Relaxed point defects in Ti4BN3 (C2/m)

Each is one defect in a periodic cell, named by the atoms that it adds and removes. Nearby atoms may have rearranged, and its site needn't be the most stable one. Unless it was free, the lattice is the bulk crystal's, which may come from another functional.

One N vacancy (B10N29Ti40), relaxed in r2SCAN:
79
Lattice="-4.1288 7.5664 -5.1863 -4.1288 -7.5664 -5.1863 -10.0806 0 0.0104" pbc="T T T"
B -8.258 0 -10.366
Ti -14.711 0 -9.676
N -11.024 0 -9.057
N -16.072 -1.504 -9.04
N -16.072 1.504 -9.04
Ti -7.37 0 -8.484
Ti -12.381 -1.495 -8.42
Ti -12.381 1.495 -8.42
N -13.759 -3.024 -7.771
N -8.702 -1.511 -7.769
N -13.755 0 -7.777
N -8.702 1.511 -7.769
N -13.759 3.024 -7.771
Ti -15.045 -1.597 -7.177
Ti -15.045 1.597 -7.177
Ti -15.13 -4.549 -7.124
Ti -10.083 -3.028 -7.136
Ti -10.041 0 -7.124
Ti -10.083 3.028 -7.136
Ti -15.13 4.549 -7.124
N -11.446 -4.54 -6.489
N -6.406 -3.027 -6.495
N -11.438 -1.514 -6.492
N -11.438 1.514 -6.492
N -6.406 3.027 -6.495
N -11.446 4.54 -6.489
Ti -7.757 -4.563 -5.853
Ti -12.822 0 -5.853
Ti -7.757 4.563 -5.853
Ti -12.807 -6.05 -5.845
Ti -12.801 -3.024 -5.826
Ti -7.791 -1.591 -5.825
Ti -7.791 1.591 -5.825
Ti -12.801 3.024 -5.826
Ti -12.807 6.05 -5.845
B -9.172 -6.055 -5.181
B -4.131 -4.539 -5.183
B -9.162 -3.025 -5.183
B -4.151 -1.498 -5.195
B -9.145 0 -5.187
B -4.151 1.498 -5.195
B -9.162 3.025 -5.183
B -4.131 4.539 -5.183
B -9.172 6.055 -5.181
Ti -5.543 -6.05 -4.513
Ti -10.588 -4.533 -4.533
Ti -5.535 -3.01 -4.525
Ti -10.577 -1.503 -4.512
Ti -10.577 1.503 -4.512
Ti -5.535 3.01 -4.525
Ti -10.588 4.533 -4.533
Ti -5.543 6.05 -4.513
Ti -5.5 0 -4.394
N -6.894 -4.545 -3.869
N -11.936 -3.022 -3.866
N -6.899 -1.511 -3.87
N -11.928 0 -3.87
N -6.899 1.511 -3.87
N -11.936 3.022 -3.866
N -6.894 4.545 -3.869
Ti -3.21 -1.527 -3.251
Ti -8.258 0 -3.257
Ti -3.21 1.527 -3.251
Ti -3.222 -4.559 -3.221
Ti -8.269 -3.048 -3.206
Ti -8.269 3.048 -3.206
Ti -3.222 4.559 -3.221
N -4.588 -3.027 -2.588
N -9.625 -1.51 -2.585
N -4.593 0 -2.587
N -9.625 1.51 -2.585
N -4.588 3.027 -2.588
Ti -5.968 -1.527 -1.936
Ti -10.987 0 -1.93
Ti -5.968 1.527 -1.936
N -2.276 -1.51 -1.313
N -7.317 0 -1.305
N -2.276 1.51 -1.313
Ti -3.644 0 -0.687
